Relaxed structures from a DFT study of the reaction Si-F + H2O → Si-OH + HF of one molecule with one Si-F bond in fluorosilicate glass (SiOF) with 7% F (modelled as Si36F8O68)

They can include metastable forms, forms that only their symmetry keeps from distorting, and reference structures, such as a clean host or a free molecule. Many lattices were held, and may come from another functional. Learned potentials proposed many of the starting structures, and made any amorphous part.

A cell of the film after the reaction, with the volatile product taken out (7 F, 1 H, 69 O and 36 Si atoms), relaxed in r2SCAN+rVV10:
113
Lattice="12.0532 0.0236 -0.2607 0.0233 12.0602 -0.1696 -0.2632 -0.1715 11.6149" pbc="T T T"
O 5.659 3.791 -0.149
Si 4.084 11.369 -0.046
O 10.855 2.676 0.119
O 3.304 7.378 0.062
O 8.921 0.923 0.453
O 10.977 8.61 0.454
O 5.586 11.158 0.543
O 7.028 7.338 0.689
O 3.507 2.639 0.936
Si 4.667 3.768 1.113
O 3.131 0.088 1.19
Si 9.848 2.01 1.21
O 3.977 5.188 1.316
Si 3.363 6.657 1.496
Si 2.929 1.498 1.936
O 8.833 3.081 1.864
Si 10.633 8.515 2.014
O 1.855 6.635 2.05
Si 7.819 7.142 2.088
Si 6.068 11.313 2.069
O 8.326 5.612 2.184
O 9.082 8.13 2.214
O 10.783 1.343 2.328
O 1.374 1.706 2.261
F 7.431 10.545 2.253
O 5.53 3.352 2.434
O 6.264 0.801 2.63
O 4.293 7.416 2.586
O 11.54 7.361 2.705
O 10.957 9.962 2.667
Si 8.855 4.298 2.925
O 4.904 10.657 2.962
Si 0.177 1.413 3.302
O 3.824 1.563 3.31
Si 5.396 1.994 3.315
Si 0.915 6.696 3.35
O 6.808 7.408 3.318
O 10.372 4.477 3.429
O 0.783 5.179 3.892
Si 5.294 7.403 3.858
Si 11.472 10.817 3.933
O 0.388 -0.037 3.978
O 7.945 3.951 4.22
Si 11.729 4.2 4.237
O 2.694 9.907 4.268
Si 4.29 10.143 4.347
O 0.139 2.636 4.367
O 1.586 7.569 4.536
O 5.003 8.74 4.726
O 10.195 11.451 4.688
O 6.019 2.249 4.785
O 5.044 6.156 4.873
O 8.589 1.503 4.982
Si 7.528 2.712 5.152
Si 1.655 9.048 5.181
O 0.233 9.802 5.175
F 7.406 10.148 5.533
O 4.566 11.243 5.487
Si 9.574 0.526 5.813
O 11.529 4.559 5.804
F 11.343 7.147 6.087
F 10.739 1.398 6.431
Si 4.773 5.964 6.457
F 7.54 3.143 6.67
O 3.67 4.776 6.692
O 2.135 8.938 6.722
Si 11.859 5.808 6.763
O 8.812 11.885 6.858
Si 7.633 10.794 6.965
O 4.164 7.3 7.117
Si 4.73 11.274 7.087
O 6.132 5.614 7.236
O 1.391 5.975 7.284
O 6.289 11.567 7.414
Si 3.377 8.57 7.69
O 3.758 0.377 7.833
Si 2.496 4.905 7.792
O 4.368 9.845 7.75
O 8.033 9.608 7.979
O 1.703 3.541 8.123
O 8.513 5.599 8.245
O 11.145 5.612 8.174
Si 6.95 5.386 8.604
F 3.18 5.411 9.136
Si 9.856 5.609 9.137
O 6.653 3.912 9.191
O 2.849 8.251 9.189
Si 3.578 1.047 9.289
O 11.688 2.515 9.263
O 4.486 2.383 9.35
Si 1.206 2.793 9.473
H 0.626 8.249 9.456
Si 8.449 9.821 9.54
O 2.031 1.42 9.573
O 9.233 1.675 9.663
O 10.02 9.507 9.75
O 6.587 6.451 9.758
O 8.08 11.359 9.848
O 9.861 4.265 10.016
Si 10.355 2.741 10.145
Si 5.837 2.876 10.101
O 9.932 6.895 10.102
O 0.261 8.139 10.339
O 4.024 -0.031 10.387
O 6.727 1.564 10.422
Si 8.15 0.813 10.524
Si 10.76 8.249 10.479
O 7.634 8.814 10.483
O 5.097 8.367 10.585
F 1.529 3.753 10.696
Si 3.491 8.376 10.681
Si 6.533 7.682 10.789
O 3.066 9.811 11.285

A cell of the film after the gas was taken out (8 F, 68 O and 36 Si atoms), relaxed in r2SCAN+rVV10:
112
Lattice="12.0532 0.0236 -0.2607 0.0233 12.0602 -0.1696 -0.2632 -0.1715 11.6149" pbc="T T T"
O 5.696 3.713 -0.075
Si 4.102 11.304 0.026
O 10.889 2.597 0.183
O 3.249 7.333 0.152
O 8.953 0.852 0.533
O 11.085 8.524 0.539
O 5.603 11.086 0.616
O 7.085 7.207 0.752
O 3.531 2.584 1.01
Si 4.697 3.708 1.182
O 3.153 0.03 1.26
Si 9.886 1.939 1.284
O 4.018 5.137 1.354
Si 3.381 6.591 1.571
O 8.875 3.014 1.938
Si 2.955 1.44 2.008
Si 10.687 8.433 2.098
Si 6.093 11.256 2.137
O 1.889 6.53 2.163
Si 7.867 7.058 2.16
O 9.129 8.056 2.248
O 1.402 1.651 2.34
O 8.387 5.538 2.292
F 7.458 10.489 2.319
O 10.82 1.281 2.407
O 5.55 3.299 2.511
O 4.333 7.353 2.64
O 6.289 0.748 2.683
O 10.997 9.883 2.744
O 11.576 7.277 2.803
Si 8.9 4.213 3.018
O 4.935 10.609 3.042
Si 0.213 1.343 3.385
O 3.852 1.5 3.381
Si 5.422 1.934 3.384
O 6.849 7.348 3.377
O 10.412 4.381 3.533
Si 0.95 6.61 3.461
Si 5.333 7.338 3.915
O 0.45 11.947 3.875
O 0.815 5.099 4.014
Si 11.513 10.743 4.009
O 7.978 3.859 4.302
O 2.726 9.828 4.327
Si 11.765 4.112 4.352
Si 4.32 10.074 4.418
O 0.179 2.549 4.469
O 1.624 7.494 4.634
O 5.044 8.673 4.783
O 10.235 11.378 4.761
O 6.042 2.174 4.857
O 5.078 6.088 4.926
O 8.604 1.406 5.066
Si 7.552 2.623 5.232
Si 1.697 8.98 5.264
O 0.271 9.729 5.25
F 7.446 10.061 5.611
O 4.589 11.161 5.57
Si 9.605 0.442 5.892
O 11.555 4.472 5.916
F 11.359 7.06 6.149
F 10.76 1.329 6.509
Si 4.795 5.896 6.509
O 3.688 4.712 6.739
F 7.566 3.054 6.75
O 2.19 8.893 6.797
Si 11.884 5.741 6.855
O 8.857 11.79 6.941
Si 7.666 10.713 7.041
O 4.194 7.233 7.169
Si 4.765 11.194 7.168
O 6.153 5.532 7.289
O 1.416 5.904 7.367
O 6.326 11.498 7.48
Si 3.414 8.498 7.774
O 4.42 9.766 7.843
O 3.793 0.299 7.91
Si 2.526 4.834 7.855
O 8.053 9.529 8.065
O 1.737 3.466 8.185
O 8.522 5.555 8.333
O 11.159 5.554 8.263
Si 6.955 5.321 8.668
F 3.232 5.322 9.194
Si 9.868 5.521 9.216
O 11.719 2.441 9.324
O 6.68 3.845 9.26
O 2.916 8.157 9.269
Si 3.61 0.977 9.361
O 4.52 2.312 9.418
Si 1.237 2.723 9.536
O 2.064 1.352 9.646
Si 8.448 9.739 9.629
O 9.275 1.567 9.733
O 6.557 6.389 9.807
O 10.018 9.418 9.863
O 8.086 11.274 9.946
O 9.863 4.162 10.068
Si 10.385 2.648 10.207
Si 5.87 2.804 10.171
O 9.953 6.782 10.225
F 0.154 8.045 10.259
O 4.058 -0.093 10.464
O 6.766 1.497 10.491
Si 8.179 0.732 10.605
Si 10.738 8.154 10.573
O 7.64 8.72 10.562
F 1.55 3.688 10.758
Si 3.499 8.309 10.769
O 5.107 8.285 10.756
Si 6.541 7.588 10.877
O 3.071 9.755 11.348
